Relaxed point defects in AlZr4N3 (P63/mmc)

Each is one defect in a periodic cell, named by the atoms that it adds and removes. Nearby atoms may have rearranged, and its site needn't be the most stable one. Unless it was free, the lattice is the bulk crystal's, which may come from another functional.

One N vacancy (Al14N41Zr56), relaxed in r2SCAN:
111
Lattice="-8.0957 -2.8044 0 6.4766 -5.6089 0 0 0 25.0467" pbc="T T T"
N 0.001 -5.597 0.003
N 3.227 -5.614 0.003
N 1.629 -2.811 0.003
Zr -3.238 -3.739 1.341
Zr -1.614 -6.5 1.377
Zr 1.609 -6.546 1.359
Zr -6.441 -3.765 1.377
Zr 0.003 -3.729 1.359
Zr 3.246 -3.747 1.359
Zr -1.659 -0.952 1.377
N 0.006 -7.477 2.641
N -4.859 -4.675 2.646
N -1.618 -4.675 2.646
N 1.619 -4.674 2.638
N 4.853 -4.669 2.641
N -3.238 -1.868 2.646
N -0.002 -1.876 2.641
Zr -3.234 -5.613 3.939
Zr -0.001 -5.613 3.945
Zr 3.242 -5.608 3.945
Zr -4.863 -2.806 3.939
Zr -1.618 -2.799 3.939
Zr 1.616 -2.801 3.945
Zr 0 0 3.926
Al 1.623 -6.553 6.262
Al -1.627 -6.548 6.261
Al -6.476 -3.73 6.261
Al -3.238 -3.739 6.263
Al -0.01 -3.738 6.262
Al 3.245 -3.731 6.262
Al -1.612 -0.94 6.261
Zr -3.238 -5.609 8.59
Zr 0 -5.61 8.586
Zr 3.239 -5.608 8.586
Zr -4.857 -2.805 8.59
Zr -1.619 -2.804 8.59
Zr 1.618 -2.804 8.586
Zr 0 0 8.588
N -0.001 -7.478 9.887
N -4.858 -4.675 9.886
N -1.618 -4.674 9.886
N 1.619 -4.674 9.885
N 4.857 -4.675 9.887
N -3.239 -1.868 9.886
N 0.001 -1.869 9.887
Zr -1.62 -6.544 11.156
Zr 1.62 -6.543 11.155
Zr -6.476 -3.739 11.156
Zr -3.238 -3.739 11.156
Zr 0 -3.74 11.155
Zr 3.238 -3.739 11.155
Zr -1.619 -0.935 11.156
N -3.238 -5.609 12.523
N 0 -5.609 12.523
N 3.238 -5.609 12.523
N -4.857 -2.805 12.523
N -1.619 -2.804 12.523
N 1.619 -2.804 12.523
N 0 0 12.523
Zr 0 -7.478 13.891
Zr -4.857 -4.674 13.892
Zr -1.619 -4.673 13.892
Zr 1.619 -4.674 13.891
Zr 4.857 -4.674 13.891
Zr -3.239 -1.87 13.892
Zr 0 -1.87 13.891
N -1.62 -6.544 15.159
N 1.62 -6.545 15.16
N -6.476 -3.738 15.159
N -3.238 -3.739 15.162
N -0.001 -3.739 15.16
N 3.239 -3.738 15.16
N -1.619 -0.935 15.159
Zr -3.237 -5.609 16.46
Zr 0 -5.609 16.456
Zr 3.238 -5.608 16.456
Zr -4.858 -2.805 16.46
Zr -1.62 -2.803 16.46
Zr 1.619 -2.805 16.456
Zr 0 0 16.459
Al -0.008 -7.473 18.786
Al -4.864 -4.682 18.784
Al -1.609 -4.675 18.784
Al 1.619 -4.674 18.784
Al 4.857 -4.683 18.786
Al -3.242 -1.86 18.784
Al 0.008 -1.866 18.786
Zr -3.236 -5.612 21.102
Zr -0.001 -5.615 21.107
Zr 3.244 -5.607 21.107
Zr -4.862 -2.805 21.102
Zr -1.618 -2.801 21.102
Zr 1.615 -2.8 21.107
Zr 0 0 21.121
N -1.617 -6.538 22.406
N 1.619 -6.545 22.401
N -6.472 -3.744 22.406
N -3.238 -3.739 22.409
N -0.001 -3.738 22.401
N 3.24 -3.739 22.401
N -1.625 -0.936 22.406
Zr 0.04 -7.461 23.67
Zr -4.865 -4.667 23.688
Zr -1.622 -4.684 23.688
Zr 1.619 -4.674 23.706
Zr 4.822 -4.648 23.67
Zr -3.228 -1.867 23.688
Zr -0.005 -1.913 23.67
N -3.248 -5.602 25.044
N -4.846 -2.799 25.044
N -1.62 -2.817 25.044
